Relaxed surfaces of Zr3Sc4N8Rb (C2/m)

Miller indices refer to the conventional cell with roughly a = 5.6 Å, b = 9.7 Å, c = 22.5 Å, beta = 94.8°. A slab's termination, or an adsorbate's site, needn't be the most stable one. Unless it was free, the lattice is the bulk crystal's, which may come from another functional.

A (001) slab (48 N, 6 Rb, 24 Sc and 18 Zr atoms), relaxed in r2SCAN with the first 66 atoms held:
96
Lattice="5.6072 0 0 -0.0009 9.7124 0 0 0 38.3009" pbc="T T F"
N 0.936 1.616 12.689
N 3.739 3.236 12.682
N 0.935 4.854 12.689
N 3.739 6.473 12.689
N 0.935 8.092 12.682
N 3.739 9.71 12.689
Sc 5.603 0.007 13.95
Sc 2.803 1.612 13.951
Sc 0.006 3.235 13.951
Sc 2.799 4.863 13.95
Sc 5.606 6.468 13.951
Sc 2.809 8.091 13.951
N 4.665 1.631 15.264
N 1.886 3.236 15.266
N 4.665 4.841 15.266
N 1.861 6.488 15.264
N 4.689 8.092 15.266
N 1.861 9.697 15.266
Sc 0.94 1.617 16.549
Zr 3.734 3.244 16.543
Sc 0.933 4.85 16.549
Sc 3.744 6.473 16.549
Zr 0.93 8.1 16.543
Sc 3.736 9.706 16.549
N 2.817 1.622 17.85
N 5.598 3.227 17.85
N 2.804 4.855 17.849
N 0.013 6.478 17.85
N 2.794 8.084 17.85
N 0 9.711 17.849
Sc 1.881 0.001 19.15
Zr 4.675 1.614 19.15
Sc 1.862 3.227 19.15
Sc 4.685 4.857 19.15
Zr 1.871 6.47 19.15
Sc 4.665 8.084 19.15
N 3.753 0.001 20.451
N 0.926 1.607 20.451
N 3.742 3.23 20.452
N 0.949 4.857 20.451
N 3.729 6.463 20.451
N 0.938 8.086 20.452
Sc 2.803 1.612 21.752
Sc 0.006 3.235 21.752
Zr 2.812 4.841 21.758
Sc 5.606 6.468 21.752
Sc 2.809 8.091 21.752
Zr 0.008 9.697 21.758
N 4.685 1.597 23.036
N 1.881 3.244 23.035
N 4.66 4.849 23.035
N 1.881 6.453 23.036
N 4.684 8.1 23.035
N 1.856 9.705 23.035
Sc 0.94 1.617 24.35
Sc 0.933 4.85 24.35
Sc 3.744 6.473 24.35
Sc 3.736 9.706 24.35
Sc 3.747 3.221 24.35
Sc 0.943 8.077 24.35
N 2.807 1.612 25.612
N 0.004 3.231 25.612
N 2.807 4.849 25.619
N 0.003 6.468 25.612
N 2.807 8.087 25.612
N 0.003 9.705 25.619
Rb 1.483 3.217 8.007
Rb 3.869 0.15 8.08
Rb 3.871 6.303 8.08
N 2.8 1.624 10.246
N 2.801 4.847 10.247
N 2.832 8.092 10.219
N 5.587 0.005 10.264
N 0.021 3.236 10.294
N 5.586 6.465 10.265
Zr 4.676 1.628 11.203
Zr 4.677 4.843 11.205
Zr 1.859 6.477 11.159
Zr 4.68 8.091 11.222
Zr 1.859 9.706 11.16
Zr 1.883 3.236 11.257
Zr 1.864 3.233 27.044
Zr 4.674 1.619 27.097
Zr 4.67 4.84 27.097
Zr 1.883 6.469 27.142
Zr 4.672 8.089 27.079
Zr 1.879 9.703 27.142
N 3.763 0 28.036
N 3.722 3.23 28.007
N 3.763 6.461 28.037
N 0.942 1.62 28.054
N 0.942 4.842 28.055
N 0.91 8.086 28.082
Rb 5.479 0.159 30.222
Rb 5.479 6.311 30.221
Rb 2.258 3.239 30.293

A (132) slab (96 N, 12 Rb, 48 Sc and 36 Zr atoms), relaxed in r2SCAN with the first 87 atoms held:
192
Lattice="9.7124 0 0 1.6149 23.3359 0 0 0 28.8466" pbc="T T F"
Zr 3.235 11.81 12.206
Zr 6.475 11.81 12.203
Zr 9.708 11.811 12.203
Sc 1.606 2.109 12.299
Sc 4.858 2.109 12.295
Sc 8.091 2.111 12.288
N 3.227 18.686 12.253
N 6.477 18.68 12.275
N 9.71 18.683 12.263
N 3.234 0.59 12.807
N 6.485 0.583 12.829
N 9.694 0.585 12.83
N 1.616 10.594 12.822
N 4.854 10.594 12.822
N 8.091 10.594 12.823
Sc 1.616 17.171 12.8
Sc 4.849 17.173 12.793
Zr 8.1 17.169 12.79
Rb 3.234 8.133 13.078
Rb 6.472 8.133 13.078
Rb 9.709 8.133 13.078
N 1.615 5.672 13.333
N 4.853 5.672 13.333
N 8.09 5.672 13.333
N 3.235 15.675 13.349
N 6.487 15.68 13.325
N 9.696 15.682 13.326
Sc 3.234 22.428 13.362
Sc 6.467 22.43 13.355
Zr 9.696 22.432 13.366
Zr 3.233 4.455 13.949
Sc 1.611 14.156 13.86
Sc 4.863 14.156 13.857
Sc 8.09 14.154 13.867
N 1.606 20.921 13.88
N 4.857 20.915 13.902
N 8.086 20.918 13.892
Zr 6.473 4.455 13.953
Zr 9.707 4.455 13.953
N 1.616 2.798 14.441
N 4.853 2.798 14.441
N 8.09 2.804 14.443
N 3.235 12.675 14.404
N 6.472 12.681 14.406
N 9.709 12.681 14.406
Sc 3.227 19.411 14.414
Zr 6.47 19.408 14.423
Sc 9.713 19.405 14.433
Zr 1.618 11.024 14.894
Zr 4.852 11.025 14.894
Zr 8.091 11.024 14.897
N 8.083 17.9 14.944
Sc 3.234 1.326 14.98
Sc 6.462 1.324 14.99
Sc 9.714 1.324 14.986
N 1.621 17.894 14.966
N 4.854 17.897 14.954
N 3.234 9.808 15.514
N 6.471 9.808 15.514
N 9.71 9.808 15.514
Zr 3.243 16.383 15.481
Sc 6.472 16.386 15.492
Sc 9.705 16.388 15.485
N 3.243 23.134 15.521
N 6.453 23.135 15.522
N 9.705 23.14 15.498
Rb 1.615 7.347 15.769
Rb 4.853 7.347 15.769
Rb 8.09 7.347 15.769
N 3.234 4.886 16.024
N 6.471 4.886 16.024
N 9.709 4.886 16.024
N 1.63 14.895 16.016
N 4.84 14.896 16.017
N 8.091 14.89 16.04
Sc 1.611 21.644 16.046
Zr 4.84 21.647 16.057
Sc 8.09 21.642 16.053
Sc 9.719 13.371 16.548
Zr 1.616 3.669 16.644
Zr 4.85 3.67 16.644
Zr 8.089 3.67 16.641
Sc 3.234 13.368 16.558
Sc 6.467 13.37 16.551
N 3.229 20.133 16.584
N 6.462 20.136 16.572
N 9.713 20.129 16.593
Rb 10.028 7.163 5.362
Rb 6.235 8.337 6.118
N 8.1 6.586 7.398
N 4.884 6.649 7.543
N 1.581 6.754 7.637
Zr 3.25 5.868 8.42
Zr 6.486 5.839 8.459
Zr 9.685 5.828 8.479
N 8.154 22.061 8.737
N 4.809 22.101 8.758
Zr 6.501 20.972 9.148
N 1.604 4.183 9.187
N 4.861 4.199 9.211
N 8.091 4.185 9.229
Sc 9.547 20.739 9.205
Sc 3.401 20.754 9.205
Rb 1.635 8.772 9.551
N 1.64 19.383 9.632
Sc 3.245 2.94 9.729
Sc 6.469 2.904 9.744
Sc 9.699 2.893 9.744
N 4.837 19.306 9.682
N 8.089 19.318 9.693
Sc 6.474 17.93 10.236
Sc 9.701 17.885 10.242
N 1.593 1.314 10.282
N 4.827 1.341 10.266
N 8.136 1.332 10.287
Zr 3.238 17.881 10.276
N 3.211 6.437 10.488
N 6.479 6.395 10.523
N 9.726 6.436 10.51
Sc 8.133 23.24 10.497
Zr 4.831 23.267 10.5
N 1.631 16.401 10.705
N 4.833 16.399 10.714
N 8.091 16.394 10.736
Sc 11.309 23.324 10.762
Zr 1.619 5.283 11.2
Zr 4.852 5.319 11.19
Zr 8.088 5.301 11.205
N 3.207 21.637 11.194
N 6.466 21.639 11.191
N 9.739 21.645 11.213
Sc 3.232 14.928 11.304
Sc 6.466 14.941 11.278
Sc 9.719 14.931 11.283
N 1.616 13.384 11.715
N 4.852 13.383 11.719
N 8.092 13.379 11.718
N 3.222 3.57 11.802
N 6.475 3.558 11.812
N 9.716 3.56 11.816
Zr 1.608 20.205 11.751
Sc 4.876 20.187 11.813
Sc 8.073 20.181 11.795
N 1.608 11.942 17.047
N 4.857 11.942 17.045
N 3.221 2.101 17.133
N 6.472 2.103 17.127
N 9.711 2.097 17.132
N 8.098 11.936 17.055
Sc 4.883 18.546 17.072
Sc 8.059 18.556 17.064
Zr 1.622 18.58 17.248
Sc 4.858 0.586 17.545
Sc 8.071 0.566 17.533
N 3.24 17.106 17.545
N 6.488 17.102 17.54
Sc 1.614 0.573 17.551
Zr 3.237 10.198 17.648
N 9.696 17.107 17.561
Zr 6.473 10.192 17.666
Zr 9.706 10.218 17.653
Sc 1.628 15.557 18.088
Sc 4.846 15.584 18.085
Zr 8.089 15.584 18.06
N 1.576 22.43 18.118
N 4.887 22.431 18.133
N 8.044 22.453 18.131
N 4.848 9.125 18.35
N 1.599 9.077 18.353
N 8.113 9.085 18.381
N 3.237 14.21 18.57
N 6.492 14.228 18.573
N 9.692 14.228 18.57
Zr 9.798 20.94 18.587
Sc 3.133 20.962 18.608
Sc 6.493 21.081 18.574
N 1.598 19.703 19.046
Sc 1.626 12.624 19.108
Sc 4.846 12.624 19.102
Sc 8.091 12.602 19.117
Rb 9.675 6.744 19.314
N 3.231 11.344 19.626
N 6.467 11.345 19.647
N 9.722 11.349 19.667
Zr 1.64 9.696 20.382
Zr 4.84 9.7 20.408
Zr 8.077 9.672 20.444
N 9.743 8.783 21.23
N 6.443 8.901 21.328
N 3.226 8.944 21.462
Rb 5.094 7.138 22.674
Rb 1.304 8.348 23.499

A (11-1) slab (72 N, 9 Rb, 36 Sc and 27 Zr atoms), relaxed in r2SCAN:
144
Lattice="5.6072 0 0 -1.872 22.6343 0 0 0 31.1717" pbc="T T F"
Rb 0.099 8.007 7.108
Sc -0.722 20.364 8.188
N 0.955 19.229 8.354
N 2.45 14.39 8.522
Sc 2.774 17.855 8.502
N -1.088 16.703 8.63
Zr 0.673 15.291 8.672
N 3.954 1.71 9.309
N 1.25 9.18 9.275
Sc 0.001 0.601 9.394
N -0.02 21.775 9.488
Rb 1.885 11.898 9.648
Zr 3.039 8.34 9.745
N 3.714 19.319 9.714
Zr 1.815 20.546 9.706
N 4.822 7.031 9.981
Zr 3.496 15.255 10.008
N 1.733 16.748 9.992
Sc -0.1 17.992 9.961
N -0.117 14.38 10.231
Sc 1.016 5.853 10.259
Sc 4.5 3.259 10.475
N 2.752 4.602 10.486
Zr 2.8 0.772 10.699
N 0.903 1.932 10.745
Zr 0.217 8.766 10.996
N 3.845 9.668 10.958
N 2.807 22.087 11.041
Sc -0.971 20.811 11.268
N 2.001 7.345 11.393
N 0.963 19.54 11.398
Sc 2.776 18.19 11.634
Sc 3.833 6.053 11.654
N 0.054 4.801 11.823
N -0.992 17.008 11.751
Rb -0.933 12.212 11.893
N 2.693 14.562 11.911
Zr 0.812 15.472 11.851
Zr 1.837 3.508 11.998
N 3.709 2.249 12.229
Sc -0.025 0.937 12.457
N 1.038 9.953 12.621
N -0.023 22.266 12.639
Zr 2.919 9.043 12.82
Sc 1.833 21.009 12.826
N 3.706 19.705 12.979
N 4.747 7.571 13.119
Sc -0.045 18.381 13.163
Sc 0.968 6.348 13.322
N 1.811 17.142 13.284
Zr 3.643 15.689 13.443
N 2.821 5.021 13.481
Sc 4.656 3.741 13.645
N -0.076 14.727 13.586
N 0.92 2.453 13.835
Rb 1.87 12.463 13.775
Sc 2.79 1.158 14.008
N 2.796 22.504 14.203
N 3.808 10.237 14.281
Zr 0.089 9.265 14.386
Zr -0.95 21.202 14.389
N 1.93 7.832 14.636
N 0.888 19.936 14.557
Sc 2.763 18.607 14.748
Sc 3.78 6.583 14.824
N -0.986 17.371 14.905
N 0.033 5.273 15.035
Zr 0.848 15.903 15.113
Sc 1.895 3.982 15.198
N 2.729 14.977 15.235
N 3.756 2.693 15.399
Zr -0.001 1.391 15.586
Rb -0.937 12.708 15.586
N 1.849 0.09 15.773
N 1.005 10.439 15.937
Sc 1.839 21.435 15.973
Zr 2.886 9.514 16.059
N 3.7 20.144 16.137
N 4.719 8.046 16.267
Sc -0.047 18.834 16.348
Sc 0.97 6.809 16.424
N 1.803 17.585 16.536
N 2.846 5.48 16.614
Zr 4.684 4.215 16.783
Zr 3.645 16.151 16.785
N -0.075 15.18 16.89
N 0.938 2.913 16.968
Sc 2.815 1.624 17.164
N 4.685 0.329 17.337
Rb 1.863 12.954 17.396
Sc -0.923 21.675 17.527
N 3.81 10.689 17.586
Zr 0.091 9.727 17.728
N 0.912 20.396 17.69
Sc 2.765 19.068 17.849
N 1.923 8.275 17.888
Sc 3.778 7.036 18.008
N -1.014 17.846 18.053
N 0.027 5.712 18.192
Sc 1.9 4.408 18.346
Zr 0.814 16.373 18.352
N 3.756 3.151 18.533
N 2.696 15.464 18.551
Sc 0.023 1.845 18.715
N 1.897 0.533 18.943
Zr 1.896 21.909 19.173
Zr 2.921 9.945 19.321
N 1.041 10.854 19.261
Rb -0.941 13.205 19.279
N 3.68 20.615 19.348
N 4.725 8.408 19.421
Sc 0.958 7.227 19.538
Sc -0.1 19.364 19.517
N 2.77 5.877 19.774
N 1.733 18.071 19.779
Sc 4.705 4.605 19.904
N 0.926 3.329 20.131
N -0.111 15.749 20.214
Zr 3.516 16.651 20.175
N 4.702 0.85 20.426
Zr 2.805 2.01 20.473
N 0.981 20.814 20.685
Sc -0.766 22.158 20.696
N 3.851 11.036 20.941
Sc 2.717 19.564 20.912
Sc 3.833 7.425 21.211
N 2 8.668 21.18
Zr 0.238 10.162 21.163
N -1.088 18.386 21.19
Zr 0.694 17.077 21.426
Zr 1.919 4.871 21.466
N 0.02 6.098 21.458
Rb 1.848 13.518 21.524
N 3.754 3.641 21.684
Sc -0.002 2.181 21.778
N 1.651 1.072 21.863
N 2.484 16.237 21.896
N 4.821 8.713 22.542
Zr 3.06 10.126 22.5
Sc 0.959 7.561 22.669
N 1.284 11.027 22.65
N 2.778 6.187 22.818
Sc 4.455 5.053 22.983
Rb 3.634 17.41 24.064

A (11-1) slab (120 N, 15 Rb, 60 Sc and 45 Zr atoms), relaxed in r2SCAN:
240
Lattice="5.6072 0 0 -1.872 22.6343 0 0 0 40.784" pbc="T T F"
Rb 0.11 7.882 7.067
Sc -0.721 20.423 8.208
N 0.957 19.285 8.365
N 2.453 14.436 8.45
Sc 2.778 17.926 8.49
Zr 0.681 15.352 8.614
N -1.085 16.76 8.599
N 1.239 9.135 9.226
Sc -0.003 0.628 9.443
N 3.945 1.728 9.358
Rb 1.892 11.875 9.408
N -0.023 21.814 9.523
Zr 3.03 8.291 9.7
N 3.718 19.361 9.728
Zr 1.816 20.591 9.73
Zr 3.501 15.292 9.936
Sc -0.094 18.038 9.948
N 4.815 6.985 9.988
N 1.738 16.784 9.951
N -0.108 14.421 10.161
Sc 1.01 5.814 10.281
Sc 4.497 3.263 10.534
N 2.742 4.581 10.541
Zr 2.795 0.79 10.75
N 0.892 1.945 10.806
Zr 0.209 8.735 10.939
N 3.831 9.633 10.901
N 2.807 22.112 11.088
Sc -0.968 20.841 11.301
N 1.992 7.325 11.372
N 0.97 19.569 11.417
Sc 2.789 18.238 11.631
Sc 3.827 6.045 11.675
Rb -0.928 12.203 11.728
N -0.975 17.041 11.734
N 2.711 14.586 11.842
Zr 0.828 15.504 11.786
N 0.043 4.792 11.871
Zr 1.83 3.504 12.061
N 3.703 2.254 12.294
Sc -0.032 0.946 12.515
N 1.017 9.931 12.564
N -0.023 22.285 12.687
Zr 2.899 9.019 12.766
Sc 1.84 21.032 12.861
N 3.719 19.73 12.997
N 4.72 7.546 13.127
Sc -0.026 18.416 13.156
N 1.83 17.162 13.25
Sc 0.949 6.327 13.353
Zr 3.666 15.71 13.353
N 2.801 5.013 13.538
N -0.051 14.746 13.514
Rb 1.876 12.451 13.591
Sc 4.642 3.74 13.71
N 0.907 2.455 13.909
Sc 2.782 1.163 14.068
N 3.781 10.22 14.215
Zr 0.062 9.247 14.313
N 2.79 22.515 14.264
Zr -0.945 21.218 14.441
N 1.903 7.818 14.617
N 0.901 19.952 14.598
Sc 3.758 6.573 14.85
Sc 2.781 18.639 14.768
N -0.954 17.39 14.905
Zr 0.887 15.928 15.039
N 0.008 5.264 15.081
N 2.769 14.978 15.156
Sc 1.875 3.984 15.268
Rb -0.93 12.693 15.354
N 3.742 2.698 15.468
Zr -0.016 1.395 15.664
N 1.847 0.1 15.83
N 0.965 10.444 15.848
Zr 2.843 9.497 15.993
Sc 1.846 21.443 16.014
N 3.722 20.153 16.168
N 4.689 8.049 16.273
Sc -0.012 18.85 16.354
Sc 0.946 6.813 16.47
N 1.847 17.6 16.492
Zr 3.706 16.157 16.649
N 2.824 5.492 16.677
N -0.022 15.19 16.8
Zr 4.666 4.224 16.871
N 0.916 2.926 17.048
Rb 1.871 12.929 17.05
Sc 2.783 1.624 17.222
N 4.663 0.327 17.423
N 3.754 10.69 17.477
Zr 0.024 9.72 17.599
Sc -0.943 21.669 17.602
N 1.881 8.28 17.845
N 0.928 20.39 17.788
Sc 2.799 19.077 17.938
Sc 3.741 7.049 18.051
N -0.949 17.835 18.113
N -0.001 5.729 18.23
Zr 0.91 16.386 18.294
Sc 1.869 4.453 18.431
N 2.786 15.425 18.429
N 3.737 3.158 18.626
Rb -0.935 13.167 18.728
Sc 0.007 1.856 18.819
N 1.872 0.556 19.006
N 0.947 10.918 19.102
Zr 2.821 9.959 19.244
Zr 1.863 21.888 19.169
N 3.707 20.616 19.363
N 4.681 8.51 19.466
Sc -0.014 19.303 19.542
Sc 0.935 7.275 19.644
N 1.854 18.057 19.72
N 2.799 5.96 19.85
Zr 3.713 16.621 19.918
Sc 4.68 4.684 20.026
N -0.016 15.652 20.057
N 0.947 3.386 20.211
Zr 2.802 2.087 20.392
Rb 1.866 13.404 20.392
N 4.657 0.787 20.573
N 3.749 11.155 20.727
Sc -0.947 22.124 20.758
Zr 0.02 10.187 20.866
N 0.933 20.848 20.934
N 1.878 8.751 21.064
Sc 2.798 19.533 21.14
Sc 3.746 7.505 21.242
N -0.948 18.298 21.318
N 0.025 6.191 21.421
Zr 0.911 16.849 21.54
Zr 1.87 4.92 21.615
N 2.785 15.89 21.682
N 3.732 3.618 21.778
Sc -0.01 2.318 21.965
Rb -0.94 13.641 22.056
N 1.867 1.015 22.158
N 0.947 11.382 22.355
Sc 1.863 22.354 22.353
Zr 2.822 10.421 22.49
N 3.733 21.079 22.554
N 4.682 8.973 22.671
Sc -0.009 19.759 22.733
Sc 0.933 7.731 22.846
N 1.852 18.528 22.939
N 2.804 6.417 22.996
Sc 4.675 5.139 23.182
Zr 3.708 17.087 23.185
N -0.022 16.118 23.307
N 0.942 3.846 23.361
Sc 2.821 2.55 23.562
N 4.688 1.247 23.736
Rb 1.862 13.879 23.734
Zr -0.934 22.584 23.913
N 3.755 11.617 23.984
Zr 0.026 10.651 24.135
N 0.909 21.316 24.107
N 1.885 9.208 24.292
Sc 2.787 19.995 24.314
Sc 3.744 7.958 24.43
N -0.956 18.759 24.511
N 0.011 6.655 24.616
Sc 1.887 5.365 24.769
Zr 0.89 17.31 24.791
N 2.767 16.364 24.936
N 3.758 4.074 24.954
Zr 0.014 2.779 25.12
N 1.863 1.475 25.316
Rb -0.945 14.115 25.43
Sc 3.729 0.189 25.516
N 0.963 11.83 25.628
Zr 2.846 10.879 25.745
N 3.725 21.543 25.703
N 4.687 9.418 25.879
Sc -0.026 20.235 25.934
Sc 0.951 8.169 26.016
N 2.832 6.856 26.186
N 1.829 18.99 26.167
Zr 4.677 5.59 26.343
N 0.942 4.293 26.52
Zr 3.67 17.56 26.471
N -0.049 16.587 26.569
Sc 2.822 3.01 26.716
N 4.697 1.718 26.875
Sc 0.963 0.434 27.074
Rb 1.857 14.357 27.193
N 0.932 21.795 27.246
N 3.783 12.062 27.269
Zr 0.067 11.098 27.431
Sc 2.783 20.481 27.431
N 1.902 9.646 27.534
Sc 3.759 8.392 27.628
N -0.988 19.262 27.657
N 0.014 7.077 27.787
Sc 1.893 5.776 27.923
Zr 0.833 17.789 28.018
N 3.756 4.522 28.097
N 2.716 16.877 28.22
Sc 0.029 3.227 28.269
N 1.902 1.919 28.49
Zr 3.774 0.669 28.723
N 1.021 12.222 28.942
N 3.69 22.015 28.913
N 4.707 9.767 29.05
Zr 2.904 11.304 28.998
Rb -0.947 14.605 29.056
Sc -0.094 20.763 29.109
Sc 0.944 8.569 29.153
N 2.763 7.239 29.367
N 1.741 19.482 29.412
Sc 4.701 5.967 29.483
N 0.926 4.696 29.696
Zr 3.523 18.073 29.845
N -0.099 17.175 29.883
N 4.713 2.228 29.978
Zr 2.809 3.384 30.034
Sc 1.108 0.911 30.25
N 0.991 22.227 30.243
Sc 2.722 20.994 30.503
N 3.841 12.387 30.623
Sc 3.827 8.77 30.836
N 1.994 10.023 30.833
Zr 0.231 11.516 30.848
N -1.082 19.823 30.796
Zr 1.917 6.216 31.054
N 0.015 7.447 31.056
Zr 0.703 18.516 31.084
Sc 0 3.546 31.341
N 3.756 4.994 31.261
N 1.659 2.446 31.426
Rb 1.84 14.932 31.376
N 2.493 17.673 31.558
N -0.79 10.048 32.185
Zr 3.051 11.455 32.17
Sc 0.955 8.882 32.294
N 1.28 12.372 32.334
N 2.776 7.522 32.419
Sc 4.454 6.385 32.576
Rb 3.623 18.926 33.717

A (113) slab (72 N, 9 Rb, 36 Sc and 27 Zr atoms), relaxed in r2SCAN:
144
Lattice="5.6072 0 0 -1.8701 27.6349 0 0 0 27.9118" pbc="T T F"
Rb 1.647 4.087 7.653
Zr 0.629 26.932 8.053
N 2.476 16.091 8.276
Sc 2.486 11.064 8.422
N 0.952 0.354 8.505
N 2.686 6.329 8.543
Sc 1.717 14.265 8.646
N 0.685 22.072 8.751
N -0.197 25.254 8.762
N 1.68 9.341 8.923
Sc 0.857 17.087 8.938
N 0.925 12.202 9.131
Zr 1.057 7.238 9.218
Zr -0.13 20.346 9.253
Sc -0.873 23.297 9.35
Rb 4.632 2.624 9.389
N -0.021 15.221 9.424
Zr 3.735 26.346 9.576
N 0.049 5.391 9.739
Sc -0.035 10.173 9.744
N -0.922 18.248 9.664
N 1.745 27.151 9.73
Sc -0.892 13.236 9.887
Zr 3.674 16.283 9.913
N 3.778 21.236 9.976
N 2.863 24.325 10.131
Zr 3.759 6.166 10.225
N 4.705 8.283 10.186
N 3.654 11.248 10.238
Sc 1.884 22.368 10.436
Sc 2.866 19.334 10.508
N 2.778 14.26 10.579
Sc 2.847 9.216 10.818
Zr 0.949 25.426 10.812
N 1.857 17.338 10.881
Rb 1.875 1.579 10.984
N 2.824 4.357 11.09
N 0.915 20.342 11.113
Zr 1.859 12.302 11.159
N 1.862 7.268 11.255
N -0.003 23.42 11.343
N -0.962 26.345 11.394
Sc 0.9 15.334 11.462
Zr 0.945 5.103 11.618
N 0.904 10.325 11.667
Sc 0.011 18.36 11.696
N -0.029 13.319 11.877
Sc -0.969 21.469 12.017
Sc -0.025 8.229 12.124
N -0.962 16.378 12.199
Zr 3.717 24.549 12.214
N 0.014 3.368 12.427
Sc 4.654 11.34 12.445
Rb 4.635 0.618 12.504
N 3.716 19.404 12.457
N 4.677 6.294 12.655
Sc 3.754 14.385 12.676
N 2.804 22.447 12.707
N 1.837 25.37 12.739
N 3.723 9.316 12.922
Zr 3.746 4.175 12.967
Zr 2.821 17.404 12.97
N 2.802 12.368 13.173
Sc 2.811 7.278 13.343
Sc 1.851 20.531 13.266
N 1.872 15.429 13.451
Zr 0.931 23.627 13.56
Sc 1.856 10.337 13.661
N 0.94 18.461 13.724
N 2.798 2.438 13.786
N 1.869 5.346 13.909
Zr 0.931 13.416 13.956
N -0.006 21.486 14.003
Rb -0.004 27.233 13.956
N -0.936 24.394 14.126
N 0.922 8.371 14.188
Sc 0.006 16.495 14.25
Zr 0.931 3.205 14.352
N -0.01 11.403 14.461
Sc 0.011 6.301 14.646
Sc -0.949 19.554 14.569
N -0.94 14.464 14.738
Zr 4.649 9.428 14.942
Zr 3.723 22.657 14.945
N 3.747 17.516 14.989
N 0.025 1.462 15.173
N 4.666 4.385 15.205
Sc 3.715 12.447 15.236
N 2.792 20.538 15.257
Rb 2.834 26.214 15.408
N 3.754 7.428 15.455
Sc 2.816 15.492 15.466
N 1.848 23.464 15.485
Zr 3.752 2.283 15.698
N 2.824 10.454 15.713
Sc 1.887 18.603 15.787
Sc 2.831 5.363 15.895
N 1.892 13.513 16.035
Sc 1.851 8.472 16.216
N 0.958 16.507 16.245
Zr 0.917 21.729 16.294
N 2.824 0.487 16.518
Sc 0.963 11.498 16.45
N 1.865 3.412 16.569
N 0 19.564 16.657
N 0.948 6.49 16.799
Zr 0.004 14.53 16.752
N -0.962 22.475 16.822
Rb -0.013 25.253 16.928
N 0.006 9.494 17.031
Zr 0.913 1.406 17.1
Sc -0.985 17.616 17.094
N 4.691 12.572 17.333
Sc 4.604 7.498 17.404
Sc -0.021 4.464 17.476
N 3.816 15.584 17.674
N 2.764 18.549 17.726
Zr 3.711 20.666 17.686
N 4.607 2.507 17.781
N 3.691 5.596 17.935
Zr 3.796 10.549 17.999
Sc 2.754 13.596 18.025
N 2.785 8.584 18.248
Sc 1.898 16.659 18.168
N 1.814 21.441 18.173
N -1.753 27.316 18.182
Zr 3.735 0.486 18.336
N 1.884 11.611 18.488
Rb 2.837 24.208 18.523
Sc 2.735 3.535 18.562
Zr 1.992 6.486 18.659
Zr 0.805 19.594 18.694
N 0.937 14.63 18.78
Sc 1.005 9.745 18.974
N 0.183 17.491 18.989
N 2.06 1.578 19.15
N 1.178 4.76 19.161
Sc 0.145 12.567 19.266
N -0.824 20.503 19.369
N 0.91 26.478 19.406
Sc -0.623 15.768 19.49
N -0.613 10.741 19.636
Zr -0.637 27.535 19.858
Rb 0.215 22.745 20.259
